Relaxed surfaces of Na2SnGeBr6 (R3)

Miller indices refer to the conventional cell with roughly a = 7.4 Å, c = 19.4 Å. A slab's termination, or an adsorbate's site, needn't be the most stable one. Unless it was free, the lattice is the bulk crystal's, which may come from another functional.

A (01-12) slab (18 Br, 3 Ge, 6 Na and 3 Sn atoms), relaxed in r2SCAN+rVV10 with the first 10 atoms held:
30
Lattice="7.4127 0 0 0 7.9677 0 0 0 28.9029" pbc="T T F"
Br 6.308 0.502 12.825
Br 4.912 4.385 12.971
Na 3.706 1.62 13.292
Na 0 5.765 13.395
Br 1.583 3.531 14.311
Br 2.227 7.426 14.464
Ge 3.706 4.689 15.246
Sn 0 0.869 15.351
Br 4.624 2.41 16.073
Br 6.291 6.398 16.078
Br 2.637 3.928 7.412
Br 1.118 7.87 7.5
Na 0.096 5.09 7.997
Na 3.618 1.215 8.064
Br 5.283 6.94 8.827
Br 5.922 2.889 8.954
Ge 0.005 0.207 9.787
Sn 3.701 4.323 9.938
Br 2.539 1.885 10.673
Br 0.979 5.915 10.659
Br 2.681 5.119 18.285
Br 1.194 0.989 18.355
Na 0.033 6.137 18.722
Na 3.707 2.319 18.834
Br 5.311 0.063 19.586
Br 5.93 3.976 19.763
Ge 7.41 1.158 20.617
Sn 3.74 5.306 20.81
Br 2.637 2.947 21.468
Br 0.879 6.932 21.452

A (2-1-16) slab (30 Br, 5 Ge, 10 Na and 5 Sn atoms), relaxed in r2SCAN+rVV10 with the first 20 atoms held:
50
Lattice="10.8827 0 0 -5.0492 11.8047 0 0 0 27.8039" pbc="T T F"
Br 4.129 1.529 11.941
Br 0.723 10.037 12.135
Br 2.88 5.705 12.389
Sn -0.148 6.919 12.576
Ge 5.173 6.867 12.72
Br 0.336 0.155 12.816
Na 3.437 10.78 12.784
Na -2.123 10.729 12.925
Br -1.169 4.379 13.068
Br -2.697 7.92 13.056
Br 4.129 8.511 14.431
Br 5.772 5.215 14.625
Br 7.929 0.883 14.878
Sn 4.901 2.096 15.065
Ge -0.66 2.045 15.209
Na -2.397 5.957 15.273
Br 0.336 7.137 15.305
Na 2.926 5.907 15.415
Br 2.352 3.098 15.546
Br -1.169 11.362 15.557
Br 8.919 3.374 7.527
Sn 5.762 5.045 7.841
Ge 0.171 4.601 7.915
Br 4.895 2.537 8.019
Br 3.345 6.022 8.351
Br -0.855 6.341 9.394
Br 0.83 3.09 9.863
Br -2.156 10.484 9.933
Sn 5.61 11.675 10.132
Na 3.549 3.839 10.264
Ge 0.023 11.659 10.252
Na 8.844 3.743 10.423
Br 6.29 4.985 10.544
Br 4.646 9.202 10.605
Br 8.201 0.973 10.716
Br 9.281 3.684 16.935
Br -0.093 0.398 17.219
Br -3.044 8.053 17.207
Sn 4.809 9.072 17.472
Na 2.66 1.104 17.695
Ge -0.659 9.098 17.653
Na 7.925 1.194 17.756
Br 5.32 2.355 17.795
Br 3.877 6.535 18.024
Br 2.249 10.178 18.04
Br -1.582 10.742 19.433
Br -0.268 7.327 19.573
Na 2.467 8.062 19.945
Na -3.016 8.335 20.044
Br 5.19 9.199 20.311

A (11-26) slab (30 Br, 5 Ge, 10 Na and 5 Sn atoms), relaxed in r2SCAN+rVV10 with the first 20 atoms held:
50
Lattice="10.8827 0 0 -5.0492 11.8047 0 0 0 27.8787" pbc="T T F"
Br -1.385 8.48 12.116
Br -0.136 5.015 12.309
Na 4.495 11.232 12.389
Na -0.828 11.283 12.531
Br 1.507 0.463 12.563
Ge 0.908 7.371 12.595
Sn 6.47 7.422 12.739
Br 3.92 6.343 13
Br 5.449 2.095 13.241
Br 1.905 10.349 13.252
Br 9.497 1.498 14.605
Br 5.698 9.838 14.799
Na 4.495 4.25 14.878
Na -0.828 4.301 15.02
Ge 0.908 0.388 15.084
Br 7.34 5.286 15.053
Sn 6.47 0.44 15.228
Br -1.129 11.165 15.49
Br 1.905 3.367 15.742
Br 0.4 6.918 15.73
Br 6.366 2.667 7.564
Na 3.633 1.546 7.846
Na 9.094 1.882 7.767
Br 0.927 0.791 8.181
Br -0.39 4.32 8.298
Br 3.566 3.658 9.786
Br 5.073 0.134 9.851
Na -1.296 6.413 10.007
Na 4.14 6.509 10.145
Br 1.458 7.55 10.085
Ge 5.954 2.51 10.199
Sn 0.582 2.64 10.306
Br 8.861 1.568 10.582
Br 6.927 5.567 10.647
Br 5.481 9.051 10.744
Br 4.439 6.368 16.962
Br 5.646 2.895 17.304
Br 2.391 10.055 17.332
Na -0.46 9.119 17.389
Ge 6.652 5.175 17.518
Na 5.088 9.129 17.521
Sn 1.309 5.232 17.716
Br -1.12 4.146 17.942
Br -3.042 8.27 18.134
Br -4.589 11.78 18.237
Br -0.408 11.37 19.322
Br 0.775 7.921 19.823
Ge 1.736 10.218 19.823
Sn -3.609 10.093 20.071
Br 4.899 8.911 20.394

A (11-23) slab (24 Br, 4 Ge, 8 Na and 4 Sn atoms), relaxed in r2SCAN+rVV10 with the first 12 atoms held:
40
Lattice="7.9677 0 0 3.4482 12.3675 0 0 0 28.2144" pbc="T T F"
Na 5.068 11.916 12.214
Sn 4.317 7.682 12.443
Br 9.847 8.372 13.588
Br 7.426 0.365 13.916
Na 5.765 2.836 13.93
Br 8.47 4.078 13.901
Ge 8.137 11.06 13.971
Br 3.531 1.011 14.061
Br 5.858 9.874 14.313
Br 4.385 5.269 14.644
Na 9.588 6.213 15.46
Sn 0.869 1.979 15.688
Br 3.979 3.078 7.306
Br 6.047 11.872 7.485
Na 1.309 2.037 7.646
Br 7.86 4.402 8.146
Sn 4.313 0.904 8.979
Na 5.087 5.062 9.045
Br 2.201 1.818 10.432
Br 2.912 6.098 10.578
Ge 8.161 4.419 10.723
Br 3.948 9.74 10.652
Br 6.973 6.717 10.774
Na 9.233 8.55 10.758
Br 5.947 3.125 11.044
Br 7.841 10.981 11.386
Br 6.372 2.632 16.778
Br 7.416 7.088 17.046
Ge 4.578 5.415 17.197
Br 3.506 7.734 17.161
Na 5.761 9.52 17.213
Br 8.526 10.678 17.195
Br 2.39 4.234 17.599
Br 4.387 11.952 17.86
Na 6.154 0.514 18.691
Sn 8.724 8.579 18.977
Br 6.381 9.227 20.045
Br 7.961 2.047 20.402
Ge 4.486 12.198 20.437
Br 10.316 10.956 20.795

A (02-21) slab (24 Br, 4 Ge, 8 Na and 4 Sn atoms), relaxed in r2SCAN+rVV10 with the first 15 atoms held:
40
Lattice="7.4127 0 0 -3.7064 13.6106 0 0 0 28.1546" pbc="T T F"
Na 0 8.769 12.195
Br 4.912 7.334 12.356
Br 2.227 10.718 12.515
Br 0.917 0.455 12.817
Sn 0 12.365 12.767
Na 3.706 4.925 13.75
Br 6.308 3.713 13.766
Br 1.583 7.084 13.925
Ge 3.706 8.517 14.322
Br -1.122 10.417 14.405
Na 0 1.459 15.365
Br 4.912 0.024 15.526
Br 2.227 3.408 15.685
Sn 0 5.055 15.937
Br 4.624 6.755 15.987
Br 2.749 4.86 7.361
Na 0.233 5.726 8.082
Br 1.098 1.081 9.116
Na 3.535 2.579 9.154
Br 5.868 4.214 9.434
Sn 3.582 6.328 9.606
Br 1.2 7.807 9.636
Br -1.068 11.042 10.604
Br 5.246 0.724 10.674
Na 3.791 12.296 10.69
Ge -0.091 2.223 11.096
Br 2.432 4.425 11.144
Br 2.746 10.284 16.945
Na -0.001 11.171 16.947
Br -2.049 13.358 17.015
Ge 3.753 1.183 17.432
Br 6.303 3.136 17.518
Na 3.497 7.86 18.533
Br 0.958 6.54 18.65
Br -1.438 9.509 18.82
Sn 3.454 11.56 19.238
Br 0.916 12.989 19.184
Br 5.069 6.145 20.185
Ge -0.452 7.676 20.381
Br 2.404 9.641 20.69

A (10-14) slab (18 Br, 3 Ge, 6 Na and 3 Sn atoms), relaxed in r2SCAN+rVV10 with the first 10 atoms held:
30
Lattice="7.4127 0 0 0 10.8827 0 0 0 25.7635" pbc="T T F"
Sn 3.706 6.47 11.374
Ge 3.706 0.908 11.528
Br 2.602 3.92 11.491
Br 4.912 9.497 11.606
Br 1.583 10.747 12.587
Br 5.933 5.449 12.691
Br 4.624 1.507 13.877
Br 2.584 6.954 13.873
Na 3.706 4.221 14.239
Na 3.706 9.544 14.389
Sn 7.202 1.519 7.576
Ge 0.189 6.813 7.748
Br 6.069 9.999 7.693
Br 1.457 4.677 7.822
Br 5.446 5.829 8.513
Br 2.066 0.617 8.637
Br 6.272 2.039 10.108
Br 0.895 7.464 10.142
Na 7.397 10.167 10.254
Na 0.033 4.603 10.403
Sn 0.049 0.572 15.275
Br 1.095 3.565 15.383
Ge 7.33 5.959 15.423
Br 6.321 8.856 15.384
Br 5.204 5.076 16.556
Br 2.267 10.529 16.637
Br 0.967 6.357 17.839
Br 6.385 0.924 17.897
Na 7.24 3.62 17.936
Na 0.166 9.093 17.917

A (2-1-13) slab (24 Br, 4 Ge, 8 Na and 4 Sn atoms), relaxed in r2SCAN+rVV10 with the first 20 atoms held:
40
Lattice="7.9677 0 0 3.4482 12.3675 0 0 0 29.9848" pbc="T T F"
Na 4.694 0.913 11.842
Ge 7.066 9.137 11.801
Br 7.399 0.169 12.838
Br 8.775 4.432 13.167
Br 9.803 8.149 13.152
Sn 3.246 5.759 13.329
Br 6.762 11.217 13.318
Br 5.908 7.638 13.57
Na 3.997 9.993 13.558
Br 4.787 2.935 13.901
Ge 7.066 2.473 15.046
Na 8.142 6.616 15.088
Br 2.879 5.872 16.084
Br 1.835 1.485 16.397
Br 4.256 10.135 16.412
Br 6.762 4.553 16.563
Sn 6.694 11.462 16.575
Br 5.908 0.973 16.816
Na 3.997 3.329 16.803
Br 8.235 8.638 17.147
Br 1.217 3.905 7.54
Ge 3.391 3.575 8.624
Br 8.777 11.156 9.925
Sn 7.688 0.075 10.101
Br 6.367 2.489 10.067
Br 3.212 5.654 10.06
Na 8.51 4.332 10.32
Br 2.455 2.049 10.454
Br 4.879 9.554 10.658
Ge 2.522 8.234 18.298
Na 3.611 12.248 18.285
Br 6.28 11.6 19.316
Br 5.418 7.022 19.402
Br 4.201 3.423 19.7
Sn 6.639 4.631 19.931
Na 7.428 9.062 19.92
Br 10.198 10.242 19.856
Br 9.304 6.733 20.134
Na 3.655 5.707 21.353
Br 6.163 5.094 22.54

A (10-11) slab (18 Br, 3 Ge, 6 Na and 3 Sn atoms), relaxed in r2SCAN+rVV10 with the first 16 atoms held:
30
Lattice="7.4127 0 0 -3.7064 7.0531 0 0 0 33.6156" pbc="T T F"
Br -1.48 5.24 12.148
Na 3.706 3.355 12.738
Br 1.206 2.146 13.527
Br 2.584 5.821 13.972
Ge 0 4.086 14.751
Br 5.29 2.627 15.041
Na 0 0.62 15.855
Br -1.105 6.598 16.414
Br 0.917 3.261 17.031
Sn 3.706 1.719 17.75
Br 5.933 0.135 18.265
Na 0 5.303 18.855
Br 4.912 4.093 19.644
Br 2.584 0.715 20.089
Ge 3.706 6.034 20.868
Br 1.583 4.575 21.158
Br 4.945 0.002 7.485
Ge 3.738 1.851 8.536
Br 1.597 0.581 8.827
Na -0.001 5.709 9.753
Br 2.578 4.627 10.353
Br 4.585 1.285 10.909
Sn 3.68 6.812 11.598
Na 3.689 2.562 22.001
Br 6.463 1.728 22.435
Br 4.607 5.192 23.173
Sn 0.089 3.636 24.087
Br 2.264 2.02 24.456
Na 0.011 0.247 24.802
Br -1.163 2.452 26.13

A (20-25) slab (30 Br, 5 Ge, 10 Na and 5 Sn atoms), relaxed in r2SCAN+rVV10 with the first 20 atoms held:
50
Lattice="7.4127 0 0 -3.7064 17.1798 0 0 0 28.9947" pbc="T T F"
Br 1.206 2.705 12.433
Na 3.706 8.699 12.64
Br -1.48 15.695 12.554
Br 4.624 11.586 12.798
Ge 0 4.955 12.885
Br -1.105 7.894 13.545
Br 5.29 3.694 13.676
Na 3.706 14.143 13.776
Sn 0 10.402 14.02
Br 2.584 16.887 14.051
Br 1.206 13.294 14.944
Br 2.227 9.104 15.065
Na 0 2.108 15.151
Br 0.917 4.995 15.31
Ge 0 15.544 15.397
Br 2.602 1.303 16.056
Br -2.123 14.283 16.187
Na 0 7.552 16.288
Sn 3.706 3.811 16.531
Br -1.122 10.296 16.562
Br 1.287 15.884 7.585
Ge 3.718 0.758 7.994
Br -2.099 16.716 8.645
Br 2.331 3.943 8.735
Sn 3.458 6.318 9.111
Br 5.754 5.247 9.953
Br 5.091 9.253 10.056
Na 0.011 15.272 10.141
Br 4.543 0.961 10.43
Ge 3.824 11.356 10.369
Br 1.674 10.292 11.03
Br 2.582 14.481 11.097
Na 3.714 3.566 11.258
Sn 3.685 16.984 11.452
Br 2.557 6.301 11.71
Br 4.772 6.755 17.272
Br 5.954 2.611 17.606
Na 0 12.716 17.653
Ge 3.642 9.013 17.864
Br 0.93 15.577 17.872
Br 2.781 12.077 18.335
Na 3.838 0.993 18.627
Br 1.491 7.92 18.755
Br 2.633 3.607 19.152
Sn 3.823 14.427 19.256
Na 3.518 6.191 19.809
Br -1.414 13.027 20.142
Br 4.686 8.838 20.292
Na 3.769 11.417 20.991
Br 2.602 13.95 21.599
